Relaxed structures: P-3m1 SnS2(0001) on Fm-3m Rb2O(111)

7 cells of SnS2(0001) on 4 of Rb2O(111), with [41-50] along [10-1]; the film is strained by −2.2% and −2.2% in the plane and +2.5% along its normal. The learned potential PET-MAD placed the film on the substrate, for up to three pairs of terminations. DFT then relaxed up to 6 Å on each side of the interface, with the rest of the substrate held and the rest of the film rigid, and the same atoms of each slab alone.

The interface (20 O, 40 Rb, 56 S and 28 Sn atoms), relaxed in r2SCAN+rVV10:
144
Lattice="9.4834 0 0 -4.7417 8.2129 0 0 0 56" pbc="T T F"
Rb 2.376 1.365 6.952
Rb 7.118 1.365 6.952
Rb 0.005 5.471 6.952
Rb 4.747 5.471 6.952
O -0.007 2.737 8.121
O 4.735 2.737 8.121
O -2.378 6.844 8.121
O 2.364 6.844 8.121
Rb -2.368 4.105 9.069
Rb 2.374 4.105 9.069
Rb -4.739 8.211 9.069
Rb 0.003 8.211 9.069
Rb 0 2.737 11.034
Rb 4.742 2.737 11.034
Rb -2.371 6.843 11.034
Rb 2.371 6.843 11.034
O 0 0 12.015
O 4.742 0 12.015
O -2.371 4.106 12.015
O 2.371 4.106 12.015
Rb 2.371 1.369 12.983
Rb 7.113 1.369 12.983
Rb 0 5.475 12.983
Rb 4.742 5.475 12.983
Rb 0 0 14.919
Rb 4.742 0 14.919
Rb -2.371 4.106 14.919
Rb 2.371 4.106 14.919
O 2.371 1.369 15.887
O 7.113 1.369 15.887
O 0 5.475 15.887
O 4.742 5.475 15.887
Rb 0 2.738 16.855
Rb 4.742 2.738 16.855
Rb -2.371 6.844 16.855
Rb 2.371 6.844 16.855
Rb 2.371 1.369 18.791
Rb 7.113 1.369 18.791
Rb 0 5.475 18.791
Rb 4.742 5.475 18.791
O 0 2.738 19.759
O 4.742 2.738 19.759
O -2.371 6.844 19.759
O 2.371 6.844 19.759
Rb 4.737 0.003 20.823
Rb 0.116 0.05 20.808
Rb 7.095 3.988 20.805
Rb 2.274 4.184 20.805
Rb 4.497 2.769 22.77
Rb -2.273 6.629 22.777
Rb 2.506 7.051 22.763
Rb -0.001 2.751 23.118
O 4.737 0.01 23.634
O 6.894 3.941 23.552
O 2.326 4.396 23.551
O -4.487 8.122 23.553
Rb 4.735 5.486 24.984
Rb 2.39 0.85 25.089
Rb 6.643 1.619 25.079
Rb 0.446 5.782 25.088
S 4.737 0.033 27.919
S 5.424 3.54 27.941
S 2.69 5.895 27.938
S -3.388 7.084 27.938
S 8.148 1.212 27.98
S 2.013 2.398 27.978
S -0.695 4.699 27.981
Sn 0.687 0.816 29.505
Sn 4.063 1.99 29.466
Sn 7.45 3.153 29.51
Sn 1.35 4.34 29.505
Sn 4.743 5.508 29.463
Sn -1.354 6.679 29.464
Sn 2.036 7.855 29.465
S 2.73 0.419 30.959
S 6.09 1.587 30.96
S 0.007 2.77 30.989
S 3.402 3.948 30.956
S -2.712 5.125 30.957
S 0.681 6.304 30.958
S 4.068 7.453 30.956
S 4.703 0.03 34.04
S 8.09 1.203 34.04
S 1.993 2.376 34.04
S 5.38 3.55 34.04
S -0.716 4.723 34.04
S 2.671 5.896 34.04
S -3.426 7.069 34.04
Sn 0.636 0.812 35.534
Sn 4.023 1.985 35.534
Sn 7.41 3.159 35.534
Sn 1.314 4.332 35.534
Sn 4.701 5.505 35.534
Sn -1.396 6.678 35.534
Sn 1.991 7.852 35.534
S 2.667 0.42 37.028
S 6.054 1.593 37.028
S -0.043 2.766 37.028
S 3.344 3.939 37.028
S -2.752 5.113 37.028
S 0.635 6.286 37.028
S 4.022 7.459 37.028
S 4.703 0.03 40.114
S 8.09 1.203 40.114
S 1.993 2.376 40.114
S 5.38 3.55 40.114
S -0.716 4.723 40.114
S 2.671 5.896 40.114
S -3.426 7.069 40.114
Sn 0.636 0.812 41.608
Sn 4.023 1.985 41.608
Sn 7.41 3.159 41.608
Sn 1.314 4.332 41.608
Sn 4.701 5.505 41.608
Sn -1.396 6.678 41.608
Sn 1.991 7.852 41.608
S 2.667 0.42 43.102
S 6.054 1.593 43.102
S -0.043 2.766 43.102
S 3.344 3.939 43.102
S -2.752 5.113 43.102
S 0.635 6.286 43.102
S 4.022 7.459 43.102
S 4.697 0.038 46.145
S 8.084 1.212 46.145
S 1.988 2.385 46.145
S 5.375 3.558 46.145
S -0.722 4.731 46.145
S 2.665 5.905 46.145
S -3.431 7.078 46.145
Sn 0.632 0.823 47.636
Sn 4.019 1.996 47.636
Sn 7.406 3.169 47.636
Sn 1.31 4.343 47.636
Sn 4.697 5.516 47.636
Sn -1.4 6.689 47.636
Sn 1.987 7.862 47.636
S 2.664 0.43 49.129
S 6.05 1.604 49.129
S -0.046 2.777 49.129
S 3.341 3.95 49.129
S -2.756 5.123 49.129
S 0.631 6.297 49.129
S 4.018 7.47 49.129

The strained slab of P-3m1 SnS2(0001) alone (56 S and 28 Sn atoms), relaxed in r2SCAN+rVV10:
84
Lattice="9.4834 0 0 -4.7417 8.2129 0 0 0 34.56" pbc="T T F"
S 4.743 0.04 6.722
S 8.129 1.213 6.723
S 2.033 2.386 6.724
S 5.419 3.559 6.724
S -0.676 4.733 6.723
S 2.71 5.907 6.723
S -3.385 7.08 6.723
Sn 0.679 0.822 8.216
Sn 4.066 1.994 8.216
Sn 7.454 3.169 8.216
Sn 1.357 4.341 8.216
Sn 4.744 5.516 8.216
Sn -1.352 6.688 8.216
Sn 2.034 7.861 8.216
S 2.71 0.428 9.707
S 6.097 1.601 9.708
S 0 2.775 9.707
S 3.388 3.948 9.707
S -2.709 5.122 9.707
S 0.678 6.295 9.708
S 4.064 7.469 9.707
S 4.732 0.032 12.748
S 8.119 1.205 12.748
S 2.023 2.378 12.748
S 5.41 3.552 12.748
S -0.687 4.725 12.748
S 2.7 5.898 12.748
S -3.396 7.072 12.748
Sn 0.666 0.814 14.242
Sn 4.053 1.987 14.242
Sn 7.44 3.161 14.242
Sn 1.343 4.334 14.242
Sn 4.73 5.507 14.242
Sn -1.366 6.68 14.242
Sn 2.021 7.854 14.242
S 2.696 0.422 15.736
S 6.083 1.595 15.736
S -0.013 2.768 15.736
S 3.374 3.942 15.736
S -2.723 5.115 15.736
S 0.664 6.288 15.736
S 4.051 7.461 15.736
S 4.732 0.032 18.822
S 8.119 1.205 18.822
S 2.023 2.378 18.822
S 5.41 3.552 18.822
S -0.687 4.725 18.822
S 2.7 5.898 18.822
S -3.396 7.072 18.822
Sn 0.666 0.814 20.316
Sn 4.053 1.987 20.316
Sn 7.44 3.161 20.316
Sn 1.343 4.334 20.316
Sn 4.73 5.507 20.316
Sn -1.366 6.68 20.316
Sn 2.021 7.854 20.316
S 2.696 0.422 21.81
S 6.083 1.595 21.81
S -0.013 2.768 21.81
S 3.374 3.942 21.81
S -2.723 5.115 21.81
S 0.664 6.288 21.81
S 4.051 7.461 21.81
S 4.727 0.04 24.853
S 8.114 1.214 24.853
S 2.017 2.387 24.853
S 5.404 3.56 24.853
S -0.692 4.734 24.853
S 2.695 5.907 24.853
S -3.402 7.08 24.853
Sn 0.662 0.825 26.344
Sn 4.049 1.998 26.344
Sn 7.436 3.171 26.344
Sn 1.339 4.345 26.344
Sn 4.726 5.518 26.344
Sn -1.37 6.691 26.344
Sn 2.017 7.864 26.344
S 2.693 0.433 27.837
S 6.08 1.606 27.837
S -0.017 2.779 27.837
S 3.37 3.952 27.837
S -2.726 5.126 27.837
S 0.661 6.299 27.837
S 4.048 7.472 27.837
